Relaxed surfaces of RhSe2 (Pnma)

Miller indices refer to the conventional cell with roughly a = 21.1 Å, b = 3.7 Å, c = 6.0 Å. A slab's termination, or an adsorbate's site, needn't be the most stable one. Unless it was free, the lattice is the bulk crystal's, which may come from another functional.

A (101) slab (16 Rh and 32 Se atoms), relaxed in RPBE:
48
Lattice="3.8025 0 0 0 22.1697 0 0 0 25.1525" pbc="T T F"
Se 0.951 21.314 6.975
Se 0.951 7.723 7.146
Se 0.951 10.934 7.537
Rh 2.852 9.316 7.6
Se 0.951 3.058 8.22
Se 2.852 13.946 8.292
Rh 2.852 20.673 8.393
Se 0.951 17.08 8.64
Rh 2.852 4.619 8.772
Se 0.951 6.238 9.182
Rh 0.951 12.669 9.436
Se 0.951 19.446 9.491
Se 2.852 9.135 9.943
Rh 2.852 15.99 9.854
Se 2.852 0.25 10.046
Rh 0.951 1.81 10.483
Se 2.852 11.603 10.649
Se 2.852 3.422 10.873
Se 0.951 14.685 10.888
Rh 0.951 8.025 11.107
Se 2.852 17.555 11.783
Rh 0.951 19.217 11.987
Se 2.852 6.736 12.182
Se 2.852 20.859 12.203
Se 0.951 9.646 12.95
Se 0.951 1.599 12.97
Rh 2.852 11.288 13.166
Se 0.951 12.95 13.37
Rh 2.852 0.31 14.046
Se 0.951 4.913 14.28
Se 2.852 15.82 14.265
Se 0.951 18.902 14.504
Rh 2.852 6.525 14.67
Se 0.951 8.085 15.106
Se 0.951 21.37 15.209
Rh 0.951 14.515 15.298
Se 2.852 11.059 15.661
Rh 2.852 17.836 15.717
Se 2.852 2.097 15.97
Rh 0.951 3.716 16.38
Se 2.852 13.425 16.513
Rh 0.951 9.832 16.759
Se 2.852 5.277 16.933
Se 0.951 16.559 16.86
Se 2.852 19.571 17.615
Rh 0.951 21.189 17.552
Se 2.852 0.612 18.007
Se 2.852 9.191 18.178

A (101) slab with C added as an adsorbate (1 C, 32 Rh and 64 Se atoms), relaxed in RPBE with the first 64 atoms held:
97
Lattice="7.6051 0 0 0 22.1697 0 0 0 25.1525" pbc="T T F"
Se 0.951 21.314 5.725
Se 4.753 21.314 5.725
Se 0.951 7.723 5.896
Se 4.753 7.723 5.896
Se 0.951 10.934 6.287
Se 4.753 10.934 6.287
Rh 2.852 9.316 6.35
Rh 6.654 9.316 6.35
Se 0.951 3.058 6.97
Se 4.753 3.058 6.97
Se 2.852 13.946 7.042
Se 6.654 13.946 7.042
Rh 2.852 20.673 7.143
Rh 6.654 20.673 7.143
Se 0.951 17.08 7.39
Se 4.753 17.08 7.39
Rh 2.852 4.619 7.522
Rh 6.654 4.619 7.522
Se 0.951 6.238 7.932
Se 4.753 6.238 7.932
Rh 0.951 12.669 8.186
Rh 4.753 12.669 8.186
Se 0.951 19.446 8.241
Se 4.753 19.446 8.241
Rh 2.852 15.99 8.604
Rh 6.654 15.99 8.604
Se 2.852 9.135 8.693
Se 6.654 9.135 8.693
Se 2.852 0.25 8.796
Se 6.654 0.25 8.796
Rh 0.951 1.81 9.233
Rh 4.753 1.81 9.233
Se 2.852 11.603 9.399
Se 6.654 11.603 9.399
Se 2.852 3.422 9.623
Se 6.654 3.422 9.623
Se 0.951 14.685 9.638
Se 4.753 14.685 9.638
Rh 0.951 8.025 9.857
Rh 4.753 8.025 9.857
Se 2.852 17.555 10.533
Se 6.654 17.555 10.533
Rh 0.951 19.217 10.737
Rh 4.753 19.217 10.737
Se 2.852 6.736 10.932
Se 6.654 6.736 10.932
Se 2.852 20.859 10.953
Se 6.654 20.859 10.953
Se 0.951 1.599 11.72
Se 4.753 1.599 11.72
Se 0.951 9.646 11.7
Se 4.753 9.646 11.7
Rh 2.852 11.288 11.916
Rh 6.654 11.288 11.916
Se 0.951 12.95 12.12
Se 4.753 12.95 12.12
Rh 2.852 0.31 12.796
Rh 6.654 0.31 12.796
Se 0.951 4.913 13.03
Se 4.753 4.913 13.03
Se 2.852 15.82 13.015
Se 6.654 15.82 13.015
Se 0.951 18.902 13.254
Se 4.753 18.902 13.254
Rh 2.844 6.533 13.426
Rh 6.658 6.534 13.423
Se 4.729 8.083 13.843
Se 0.945 8.105 13.851
Rh 4.758 14.532 14.049
Se 0.951 21.37 13.96
Se 4.753 21.37 13.96
Rh 0.956 14.528 14.053
Se 2.887 11.1 14.362
Se 6.656 11.03 14.501
Rh 2.852 17.835 14.468
Rh 6.654 17.836 14.469
Se 2.851 2.087 14.712
Se 6.652 2.09 14.71
Rh 0.949 3.698 15.12
Rh 4.751 3.701 15.123
Se 2.871 13.444 15.259
Se 6.658 13.458 15.286
Rh 4.667 9.894 15.443
Rh 1.028 9.882 15.559
Se 0.95 16.564 15.617
Se 4.755 16.567 15.615
Se 2.848 5.255 15.679
Se 6.653 5.253 15.678
Rh 0.951 21.19 16.305
Rh 4.753 21.19 16.305
Se 2.852 19.571 16.37
Se 6.655 19.572 16.371
Se 2.852 0.612 16.757
Se 6.654 0.613 16.754
C 7.578 9.262 17.056
Se 5.813 8.921 17.392
Se 1.552 9.298 17.984

A (101) slab (32 Rh and 64 Se atoms), relaxed in RPBE with the first 64 atoms held:
96
Lattice="7.6051 0 0 0 22.1697 0 0 0 25.1525" pbc="T T F"
Se 0.951 21.314 5.725
Se 4.753 21.314 5.725
Se 0.951 7.723 5.896
Se 4.753 7.723 5.896
Se 0.951 10.934 6.287
Se 4.753 10.934 6.287
Rh 2.852 9.316 6.35
Rh 6.654 9.316 6.35
Se 0.951 3.058 6.97
Se 4.753 3.058 6.97
Se 2.852 13.946 7.042
Se 6.654 13.946 7.042
Rh 2.852 20.673 7.143
Rh 6.654 20.673 7.143
Se 0.951 17.08 7.39
Se 4.753 17.08 7.39
Rh 2.852 4.619 7.522
Rh 6.654 4.619 7.522
Se 0.951 6.238 7.932
Se 4.753 6.238 7.932
Rh 0.951 12.669 8.186
Rh 4.753 12.669 8.186
Se 0.951 19.446 8.241
Se 4.753 19.446 8.241
Rh 2.852 15.99 8.604
Rh 6.654 15.99 8.604
Se 2.852 9.135 8.693
Se 6.654 9.135 8.693
Se 2.852 0.25 8.796
Se 6.654 0.25 8.796
Rh 0.951 1.81 9.233
Rh 4.753 1.81 9.233
Se 2.852 11.603 9.399
Se 6.654 11.603 9.399
Se 2.852 3.422 9.623
Se 6.654 3.422 9.623
Se 0.951 14.685 9.638
Se 4.753 14.685 9.638
Rh 0.951 8.025 9.857
Rh 4.753 8.025 9.857
Se 2.852 17.555 10.533
Se 6.654 17.555 10.533
Rh 0.951 19.217 10.737
Rh 4.753 19.217 10.737
Se 2.852 6.736 10.932
Se 6.654 6.736 10.932
Se 2.852 20.859 10.953
Se 6.654 20.859 10.953
Se 0.951 1.599 11.72
Se 4.753 1.599 11.72
Se 0.951 9.646 11.7
Se 4.753 9.646 11.7
Rh 2.852 11.288 11.916
Rh 6.654 11.288 11.916
Se 0.951 12.95 12.12
Se 4.753 12.95 12.12
Rh 2.852 0.31 12.796
Rh 6.654 0.31 12.796
Se 0.951 4.913 13.03
Se 4.753 4.913 13.03
Se 2.852 15.82 13.015
Se 6.654 15.82 13.015
Se 0.951 18.902 13.254
Se 4.753 18.902 13.254
Rh 2.854 6.534 13.411
Rh 6.655 6.531 13.403
Se 0.959 8.105 13.807
Se 4.756 8.072 13.875
Rh 0.96 14.539 14.048
Rh 4.751 14.535 14.042
Se 0.951 21.371 13.96
Se 4.753 21.371 13.961
Se 6.659 11.128 14.412
Se 2.856 11.043 14.462
Rh 2.853 17.841 14.466
Rh 6.654 17.838 14.467
Se 2.851 2.093 14.714
Se 6.654 2.092 14.715
Rh 0.95 3.704 15.124
Rh 4.752 3.703 15.126
Se 2.861 13.455 15.268
Se 6.653 13.511 15.284
Rh 4.831 9.919 15.448
Rh 0.922 9.897 15.455
Se 0.953 16.572 15.613
Se 4.752 16.571 15.612
Se 2.852 5.254 15.681
Se 6.653 5.257 15.68
Rh 0.95 21.191 16.305
Rh 4.755 21.191 16.305
Se 2.852 19.574 16.371
Se 6.655 19.573 16.368
Se 2.852 0.613 16.754
Se 6.654 0.614 16.758
Se 6.641 8.964 16.921
Se 0.307 10.791 17.691
